Relaxed point defects in CoSc7Br12 (R-3)

Each is one defect in a periodic cell, named by the atoms that it adds and removes. Nearby atoms may have rearranged, and its site needn't be the most stable one. Unless it was free, the lattice is the bulk crystal's, which may come from another functional.

Co in place of one Sc atom (Br36Co4Sc20, charge -2), loosely relaxed in r2SCAN+rVV10:
60
Lattice="0 0 9.5697 6.8768 11.911 0 -6.8768 11.911 0" pbc="T T T"
Br -1.565 6.423 0.021
Br 2.084 7.342 0.022
Br -0.536 10.043 0.02
Br -3.094 12.89 0.058
Br 4.119 14.702 0.056
Br -1.048 20.021 0.054
Sc 5.022 12.433 1.347
Sc -5.507 13.251 1.36
Sc 0.458 21.927 1.362
Sc -0.005 7.936 1.578
Sc -1.432 14.483 1.806
Sc 1.91 15.334 1.809
Sc -0.495 17.805 1.808
Br -0.532 2.137 3.054
Br 0.52 5.833 3.124
Br -2.094 8.53 3.12
Br 1.552 9.449 3.124
Br 5.274 10.383 3.057
Br -4.778 11.288 3.056
Br 2.698 13.1 3.123
Br -3.764 14.942 3.101
Br 1.056 19.599 3.121
Br -1.06 12.135 3.24
Co -0.008 15.875 3.153
Br 3.756 16.843 3.236
Br -2.722 18.652 3.232
Sc 0.496 13.962 4.496
Sc -1.912 16.395 4.501
Sc 1.4 17.264 4.502
Sc -1.415 6.554 5.002
Sc 1.894 7.41 5.002
Sc -0.5 9.849 5.008
Br 2.71 5.163 6.286
Br -3.764 6.963 6.284
Br 1.036 11.678 6.287
Br -1.069 4.213 6.385
Co -0.005 7.937 6.358
Br 3.752 8.869 6.41
Br -2.717 10.703 6.385
Br -1.555 14.361 6.391
Br 2.075 15.287 6.397
Br -0.537 17.972 6.392
Br 4.629 12.559 6.468
Br -5.2 13.508 6.456
Br 0.556 21.553 6.457
Co 6.858 11.9 6.69
Sc 0.488 6.009 7.708
Sc -1.92 8.466 7.712
Sc 1.414 9.329 7.713
Sc -0.008 15.875 7.943
Sc -0.5 1.997 8.123
Sc 5.412 10.464 8.127
Sc -4.917 11.341 8.143
Br 1.06 3.796 9.493
Br -4.13 9.086 9.503
Br 3.066 10.922 9.497
Co 6.872 11.905 9.457
Br 0.514 13.766 9.491
Br -2.093 16.475 9.491
Br 1.561 17.375 9.492

Co in place of one Sc atom (Br36Co4Sc20, charge -1, atomic moments summing to 2.2 μB), loosely relaxed in r2SCAN+rVV10:
60
Lattice="0 0 9.5697 6.8768 11.911 0 -6.8768 11.911 0" pbc="T T T"
Br -1.566 6.425 0.024
Br 2.08 7.338 0.025
Br -0.531 10.039 0.021
Br -3.125 12.899 0.056
Br 4.129 14.66 0.052
Br -1.023 20.063 0.056
Sc 5.02 12.426 1.41
Sc -5.506 13.248 1.411
Sc 0.468 21.952 1.411
Sc -0.007 7.935 1.568
Sc -1.432 14.49 1.815
Sc 1.906 15.335 1.816
Sc -0.495 17.802 1.817
Br -0.537 2.143 3.062
Br 0.513 5.838 3.107
Br -2.083 8.533 3.106
Br 1.552 9.434 3.107
Br 5.275 10.374 3.066
Br -4.763 11.291 3.068
Br 2.684 13.092 3.111
Br -3.764 14.936 3.111
Br 1.058 19.598 3.113
Br -1.057 12.138 3.234
Co -0.007 15.875 3.162
Br 3.753 16.84 3.233
Br -2.72 18.652 3.233
Sc 0.495 13.958 4.508
Sc -1.918 16.397 4.508
Sc 1.4 17.268 4.51
Sc -1.424 6.558 4.989
Sc 1.894 7.393 4.99
Sc -0.488 9.851 4.99
Br 2.704 5.162 6.289
Br -3.76 6.968 6.289
Co -0.006 7.935 6.347
Br 1.04 11.665 6.288
Br -1.073 4.219 6.378
Br 3.746 8.865 6.384
Br -2.693 10.714 6.377
Br 4.625 12.558 6.385
Br -5.193 13.523 6.39
Br -1.552 14.369 6.405
Br 2.069 15.29 6.405
Br -0.539 17.963 6.404
Br 0.557 21.54 6.392
Co 6.868 11.902 6.904
Sc 0.49 6.013 7.702
Sc -1.918 8.464 7.704
Sc 1.41 9.323 7.706
Sc -0.006 15.874 7.953
Sc -0.539 2.038 8.087
Sc 5.365 10.419 8.086
Sc -4.847 11.342 8.089
Br 1.052 3.754 9.491
Br -4.154 9.11 9.498
Br 3.086 10.944 9.491
Co 6.871 11.905 9.477
Br 0.505 13.767 9.495
Br -2.089 16.485 9.491
Br 1.565 17.373 9.492
